Relaxed crystal structures

TiSn3O8 (Immm), relaxed in HSE06:
{"group": "Immm", "cell": {"a": 6.267, "b": 6.657, "c": 6.671}, "sites": [["Ti", "2a", 0, 0, 0], ["Sn", "2b", 0, 0.5, 0.5], ["Sn", "4f", 0.2493, 0.5, 0], ["O", "4g", 0, 0.2999, 0], ["O", "4h", 0, 0.1963, 0.5], ["O", "8m", 0.2389, 0, 0.1902]]}

HfTi3O8 (P2), relaxed in HSE06:
{"group": "P2", "cell": {"a": 4.635, "b": 5.552, "c": 4.963, "beta": 89.07}, "sites": [["Hf", "1a", 0, 0.175, 0], ["Ti", "1b", 0, 0.8108, 0.5], ["Ti", "1c", 0.5, 0.6693, 0], ["Ti", "1d", 0.5, 0.3222, 0.5], ["O", "2e", 0.2906, 0.3907, 0.1797], ["O", "2e", 0.2344, 0.1105, 0.6519], ["O", "2e", 0.7372, 0.6158, 0.3231], ["O", "2e", 0.7711, 0.8733, 0.8289]]}

Ti3GeO8 (P2), relaxed in HSE06:
{"group": "P2", "cell": {"a": 4.49, "b": 5.428, "c": 4.85, "beta": 90.41}, "sites": [["Ge", "1a", 0, 0.165, 0], ["Ti", "1b", 0, 0.8268, 0.5], ["Ti", "1c", 0.5, 0.6666, 0], ["Ti", "1d", 0.5, 0.3225, 0.5], ["O", "2e", 0.2632, 0.3856, 0.1666], ["O", "2e", 0.2248, 0.1239, 0.6786], ["O", "2e", 0.7236, 0.6206, 0.3327], ["O", "2e", 0.7736, 0.8941, 0.8311]]}

ZrTi3O8 (P2), relaxed in HSE06:
{"group": "P2", "cell": {"a": 4.651, "b": 5.545, "c": 4.963, "beta": 88.84}, "sites": [["Zr", "1a", 0, 0.175, 0], ["Ti", "1b", 0, 0.8043, 0.5], ["Ti", "1c", 0.5, 0.6664, 0], ["Ti", "1d", 0.5, 0.3158, 0.5], ["O", "2e", 0.2928, 0.3855, 0.1815], ["O", "2e", 0.2342, 0.1033, 0.6515], ["O", "2e", 0.7387, 0.6087, 0.3216], ["O", "2e", 0.7707, 0.8676, 0.8284]]}

ZrTi3O8 (P2/c), relaxed in HSE06:
{"group": "P2/c", "cell": {"a": 9.366, "b": 5.379, "c": 4.959, "beta": 86.51}, "sites": [["Zr", "2e", 0, 0.2313, 0.25], ["Ti", "2f", 0.5, 0.1732, 0.25], ["Ti", "4g", 0.2562, 0.6827, 0.2847], ["O", "4g", 0.1336, 0.426, 0.5061], ["O", "4g", 0.1219, 0.0929, 0.9188], ["O", "4g", 0.3633, 0.3753, 0.1054], ["O", "4g", 0.39, 0.1206, 0.591]]}

Ti3TeO8 (P2/c), relaxed in HSE06:
{"group": "P2/c", "cell": {"a": 9.561, "b": 5.47, "c": 5.136, "beta": 85.29}, "sites": [["Te", "2e", 0, 0.1707, 0.25], ["Ti", "2f", 0.5, 0.1498, 0.25], ["Ti", "4g", 0.268, 0.6397, 0.2594], ["O", "4g", 0.1579, 0.4252, 0.4976], ["O", "4g", 0.1161, 0.0857, 0.8982], ["O", "4g", 0.3728, 0.3714, 0.1112], ["O", "4g", 0.3929, 0.1223, 0.5927]]}

LiNb3O8 (C2/c), relaxed in HSE06:
{"group": "C2/c", "cell": {"a": 9.459, "b": 11.598, "c": 5.012, "beta": 88.84}, "sites": [["Li", "4e", 0, 0.6592, 0.25], ["Nb", "4e", 0, 0.1628, 0.25], ["Nb", "8f", 0.2381, 0.4095, 0.252], ["O", "8f", 0.1308, 0.065, 0.4209], ["O", "8f", 0.1489, 0.5483, 0.4381], ["O", "8f", 0.1178, 0.1786, 0.9261], ["O", "8f", 0.1158, 0.6964, 0.8951]]}

ZrTi3O8 (P2/c), relaxed in HSE06:
{"group": "P2/c", "cell": {"a": 9.531, "b": 5.396, "c": 5.614, "beta": 93.15}, "sites": [["Zr", "2e", 0, 0.1393, 0.25], ["Ti", "2f", 0.5, 0.8727, 0.25], ["Ti", "4g", 0.26, 0.373, 0.0008], ["O", "4g", 0.1113, 0.1316, 0.9392], ["O", "4g", 0.1602, 0.3898, 0.3023], ["O", "4g", 0.3586, 0.3711, 0.6901], ["O", "4g", 0.4011, 0.1265, 0.0546]]}

ThTi3O8 (P2/c), relaxed in HSE06:
{"group": "P2/c", "cell": {"a": 9.475, "b": 5.613, "c": 5.142, "beta": 86.27}, "sites": [["Th", "2e", 0, 0.2386, 0.25], ["Ti", "2f", 0.5, 0.164, 0.25], ["Ti", "4g", 0.2681, 0.6767, 0.2863], ["O", "4g", 0.1459, 0.4422, 0.5232], ["O", "4g", 0.1354, 0.1019, 0.8898], ["O", "4g", 0.3697, 0.3652, 0.1103], ["O", "4g", 0.3938, 0.127, 0.5901]]}

ZrTi3O8 (P2/c), relaxed in HSEsol:
{"group": "P2/c", "cell": {"a": 9.324, "b": 5.31, "c": 4.93, "beta": 86.25}, "sites": [["Zr", "2e", 0, 0.2334, 0.25], ["Ti", "2f", 0.5, 0.173, 0.25], ["Ti", "4g", 0.2558, 0.6831, 0.2876], ["O", "4g", 0.1318, 0.4302, 0.5138], ["O", "4g", 0.1221, 0.0882, 0.9181], ["O", "4g", 0.3626, 0.3764, 0.1072], ["O", "4g", 0.3903, 0.1198, 0.5917]]}

ZrTi3O8 (C222), relaxed in HSE06:
{"group": "C222", "cell": {"a": 5.392, "b": 9.903, "c": 5.401}, "sites": [["Ti", "2a", 0, 0, 0], ["Ti", "4k", 0.25, 0.25, 0.7558], ["Zr", "2c", 0.5, 0, 0.5], ["O", "4g", 0, 0.2078, 0], ["O", "4h", 0, 0.2875, 0.5], ["O", "8l", 0.2579, 0.4493, 0.7607]]}

ZrTi3O8 (Pc), relaxed in HSE06:
{"group": "Pc", "cell": {"a": 9.408, "b": 5.504, "c": 5.199, "beta": 89.79}, "sites": [["Zr", "2a", 0.129, 0.8227, 0.863], ["Ti", "2a", 0.8601, 0.6611, 0.1552], ["Ti", "2a", 0.3774, 0.6548, 0.383], ["Ti", "2a", 0.6272, 0.8449, 0.6527], ["O", "2a", -0.0012, 0.8971, 0.1897], ["O", "2a", 0.9692, 0.5833, 0.8429], ["O", "2a", 0.4866, 0.6078, 0.7038], ["O", "2a", 0.5103, 0.8938, 0.3364], ["O", "2a", 0.2347, 0.8719, 0.5247], ["O", "2a", 0.7581, 0.6432, 0.4839], ["O", "2a", 0.2673, 0.6109, 0.0734], ["O", "2a", 0.7219, 0.8613, 0.9801]]}
